Relaxed structures: P-3m1 CaMg2N2(0001) on I-42d CuBSe2(110)

7 cells of CaMg2N2(0001) on 2 of CuBSe2(110), with [1-100] along [1-11]; the film is strained by −0.1% and −4.3% in the plane and +1.7% along its normal. The learned potential PET-MAD placed the film on the substrate, for up to three pairs of terminations. DFT then relaxed up to 6 Å on each side of the interface, with the rest of the substrate held and the rest of the film rigid, and the same atoms of each slab alone.

The interface (20 B, 21 Ca, 20 Cu, 42 Mg, 42 N and 40 Se atoms), relaxed in r2SCAN+rVV10:
185
Lattice="6.0952 0 0 3.0293 11.7986 0 0 0 50.4" pbc="T T F"
Se 5.229 0.95 6.795
Se 3.696 6.85 6.795
Se 1.321 3.395 7.449
Se 5.883 9.294 7.449
Cu 1.894 5.713 7.726
Cu 6.456 11.612 7.726
B 5.563 2.562 7.794
B 4.03 8.461 7.794
Cu 5.966 0.221 8.959
Se 4.337 3.617 8.99
Cu 4.433 6.121 8.959
Se 2.804 9.516 8.99
B 2.36 2.938 9.169
B 6.922 8.837 9.169
Se 2.181 0.868 9.377
Se 6.743 6.767 9.377
Se 1.467 3.819 10.869
Se 6.029 9.718 10.869
B 7.603 5.894 11.049
B 6.07 11.793 11.049
Cu 5.363 2.962 11.051
Cu 3.83 8.861 11.051
Se 5.032 0.606 11.184
Se 3.5 6.506 11.184
Se 1.989 0.601 12.728
Se 6.551 6.501 12.728
B 0 0 12.9
Cu 2.281 2.95 12.9
B 4.562 5.899 12.9
Cu 6.843 8.849 12.9
Se 4.48 3.823 13.072
Se 2.947 9.722 13.072
Se 5.247 0.874 14.592
Se 3.714 6.773 14.592
Cu 3.048 0 14.764
B 5.329 2.95 14.764
Cu 1.515 5.899 14.764
B 3.796 8.849 14.764
Se 1.222 3.551 14.936
Se 5.785 9.45 14.936
Se 4.27 3.551 16.456
Se 2.737 9.45 16.456
Cu 0 0 16.628
B 2.281 2.95 16.628
Cu 4.562 5.899 16.628
B 6.843 8.849 16.628
Se 2.199 0.874 16.8
Se 6.762 6.773 16.8
Se 1.433 3.823 18.321
Se 5.995 9.722 18.321
B 3.048 0 18.493
Cu 5.329 2.95 18.493
B 1.515 5.899 18.493
Cu 3.796 8.849 18.493
Se 5.037 0.601 18.665
Se 3.503 6.501 18.665
Se 1.97 0.587 20.199
Se 6.534 6.509 20.176
B 4.553 5.872 20.342
B 9.11 11.761 20.332
Cu 2.279 2.948 20.365
Cu 6.837 8.873 20.401
Se 4.486 3.809 20.516
Se 2.96 9.692 20.523
Se 5.224 0.882 21.979
Se 3.768 6.756 22.047
B 5.421 2.955 22.187
B 3.906 8.845 22.205
Se 1.253 3.686 22.387
Cu 7.487 6.367 22.376
Cu 2.885 0.463 22.47
Se 5.816 9.576 22.455
B 2.503 2.447 23.389
B 7.092 8.284 23.372
Cu 4.886 5.616 23.799
Cu 3.157 11.552 23.752
Se 4.324 3.296 23.917
Se 2.757 9.232 23.893
Se 1.921 0.968 24.583
Se 6.764 6.738 24.619
Mg 5.621 1.123 26.919
Mg 2.573 2.774 26.926
Mg 5.591 4.465 26.91
Mg 2.556 6.179 26.896
Mg 5.572 7.875 26.928
Mg 2.574 9.534 26.893
Mg 5.64 11.246 26.919
N 3.583 4.486 27.545
N 6.651 2.803 27.585
N 6.618 6.166 27.61
N 3.579 7.85 27.606
N 6.648 9.541 27.555
N 3.603 11.228 27.56
N 3.627 1.118 27.66
Ca 1.539 4.478 29.142
Ca 7.634 7.861 29.142
Ca 7.635 11.224 29.149
Ca 1.556 1.108 29.159
Ca 4.595 2.79 29.161
Ca 4.57 6.166 29.152
Ca 4.578 9.544 29.151
N 5.561 1.108 30.815
N 2.507 2.795 30.808
N 5.55 4.479 30.806
N 2.501 6.163 30.802
N 5.545 7.851 30.802
N 2.497 9.536 30.806
N 5.539 11.218 30.809
Mg 3.557 1.106 31.361
Mg 6.602 2.795 31.365
Mg 3.548 4.479 31.365
Mg 6.595 6.166 31.356
Mg 3.544 7.851 31.36
Mg 6.59 9.535 31.363
Mg 3.54 11.221 31.369
Mg 5.546 1.107 33.098
Mg 2.495 2.793 33.098
Mg 5.54 4.478 33.098
Mg 2.49 6.164 33.098
Mg 5.535 7.849 33.098
Mg 2.485 9.535 33.098
Mg 5.53 11.22 33.098
N 3.545 1.108 33.669
N 6.59 2.794 33.669
N 3.54 4.479 33.669
N 6.585 6.165 33.669
N 3.534 7.85 33.669
N 6.579 9.536 33.669
N 3.529 11.221 33.669
Ca 1.499 1.108 35.305
Ca 4.544 2.793 35.305
Ca 1.493 4.479 35.305
Ca 4.538 6.165 35.305
Ca 7.583 7.85 35.305
Ca 4.533 9.536 35.305
Ca 7.578 11.221 35.305
N 5.544 1.107 36.94
N 2.494 2.793 36.94
N 5.539 4.479 36.94
N 2.489 6.164 36.94
N 5.534 7.85 36.94
N 2.484 9.535 36.94
N 5.529 11.221 36.94
Mg 3.543 1.109 37.512
Mg 6.588 2.794 37.512
Mg 3.538 4.48 37.512
Mg 6.583 6.165 37.512
Mg 3.533 7.851 37.512
Mg 6.578 9.536 37.512
Mg 3.527 11.222 37.512
Mg 5.529 1.108 39.237
Mg 2.479 2.793 39.237
Mg 5.524 4.479 39.237
Mg 2.474 6.164 39.237
Mg 5.519 7.85 39.237
Mg 2.469 9.535 39.237
Mg 5.513 11.221 39.237
N 3.528 1.109 39.791
N 6.573 2.795 39.791
N 3.523 4.48 39.791
N 6.568 6.166 39.791
N 3.518 7.851 39.791
N 6.563 9.537 39.791
N 3.513 11.222 39.791
Ca 1.442 1.106 41.441
Ca 4.487 2.791 41.441
Ca 1.437 4.477 41.441
Ca 4.482 6.162 41.441
Ca 7.527 7.848 41.441
Ca 4.477 9.533 41.441
Ca 7.522 11.219 41.441
N 5.475 1.11 43.053
N 2.425 2.795 43.053
N 5.47 4.481 43.053
N 2.42 6.166 43.053
N 5.465 7.852 43.053
N 8.51 9.537 43.053
N 5.46 11.223 43.053
Mg 3.465 1.111 43.668
Mg 6.51 2.796 43.668
Mg 3.46 4.481 43.668
Mg 6.505 6.167 43.668
Mg 3.454 7.853 43.668
Mg 6.499 9.538 43.668
Mg 3.449 11.224 43.668

The strained slab of P-3m1 CaMg2N2(0001) alone (21 Ca, 42 Mg and 42 N atoms), relaxed in r2SCAN+rVV10:
105
Lattice="6.0952 0 0 3.0293 11.7986 0 0 0 30.24" pbc="T T F"
Mg 5.618 1.087 6.759
Mg 2.567 2.772 6.759
Mg 5.612 4.458 6.759
Mg 2.562 6.143 6.758
Mg 5.607 7.829 6.759
Mg 2.557 9.514 6.758
Mg 5.602 11.2 6.759
N 3.603 1.087 7.382
N 6.648 2.773 7.382
N 3.598 4.458 7.381
N 6.643 6.144 7.381
N 3.592 7.829 7.382
N 6.638 9.515 7.381
N 3.588 11.2 7.382
Ca 1.537 1.087 8.983
Ca 4.582 2.773 8.983
Ca 1.532 4.458 8.984
Ca 4.577 6.144 8.983
Ca 7.623 7.83 8.982
Ca 4.572 9.515 8.984
Ca 7.617 11.201 8.983
N 5.552 1.086 10.613
N 2.501 2.772 10.613
N 5.547 4.457 10.613
N 2.496 6.143 10.613
N 5.541 7.828 10.614
N 2.491 9.514 10.613
N 5.536 11.2 10.613
Mg 3.548 1.088 11.185
Mg 6.592 2.773 11.185
Mg 3.542 4.459 11.185
Mg 6.587 6.144 11.185
Mg 3.537 7.83 11.185
Mg 6.582 9.515 11.185
Mg 3.532 11.201 11.185
Mg 5.538 1.086 12.912
Mg 2.488 2.772 12.912
Mg 5.533 4.457 12.912
Mg 2.483 6.143 12.912
Mg 5.528 7.828 12.912
Mg 2.478 9.514 12.912
Mg 5.522 11.199 12.912
N 3.537 1.088 13.484
N 6.582 2.773 13.484
N 3.532 4.459 13.484
N 6.577 6.144 13.484
N 3.527 7.83 13.484
N 6.572 9.515 13.484
N 3.522 11.201 13.484
Ca 1.491 1.087 15.119
Ca 4.536 2.773 15.119
Ca 1.486 4.458 15.119
Ca 4.531 6.144 15.119
Ca 7.576 7.829 15.119
Ca 4.526 9.515 15.119
Ca 7.571 11.2 15.119
N 5.537 1.087 16.755
N 2.487 2.772 16.755
N 5.532 4.458 16.755
N 2.481 6.143 16.755
N 5.526 7.829 16.755
N 2.476 9.514 16.755
N 5.521 11.2 16.755
Mg 3.536 1.088 17.326
Mg 6.581 2.774 17.326
Mg 3.53 4.459 17.326
Mg 6.575 6.145 17.326
Mg 3.525 7.83 17.326
Mg 6.57 9.516 17.326
Mg 3.52 11.201 17.326
Mg 5.522 1.087 19.051
Mg 2.471 2.772 19.051
Mg 5.516 4.458 19.051
Mg 2.466 6.143 19.051
Mg 5.511 7.829 19.051
Mg 2.461 9.514 19.051
Mg 5.506 11.2 19.051
N 3.521 1.089 19.605
N 6.566 2.774 19.605
N 3.515 4.46 19.605
N 6.56 6.145 19.605
N 3.51 7.83 19.605
N 6.555 9.516 19.605
N 3.505 11.201 19.605
Ca 1.435 1.085 21.255
Ca 4.48 2.77 21.255
Ca 1.429 4.456 21.255
Ca 4.474 6.141 21.255
Ca 7.519 7.827 21.255
Ca 4.469 9.512 21.255
Ca 7.514 11.198 21.255
N 5.468 1.089 22.868
N 2.418 2.775 22.868
N 5.463 4.46 22.868
N 2.412 6.146 22.868
N 5.457 7.831 22.868
N 8.502 9.517 22.868
N 5.452 11.202 22.868
Mg 3.457 1.09 23.483
Mg 6.502 2.775 23.483
Mg 3.452 4.461 23.483
Mg 6.497 6.146 23.483
Mg 3.447 7.832 23.483
Mg 6.492 9.517 23.483
Mg 3.442 11.203 23.483
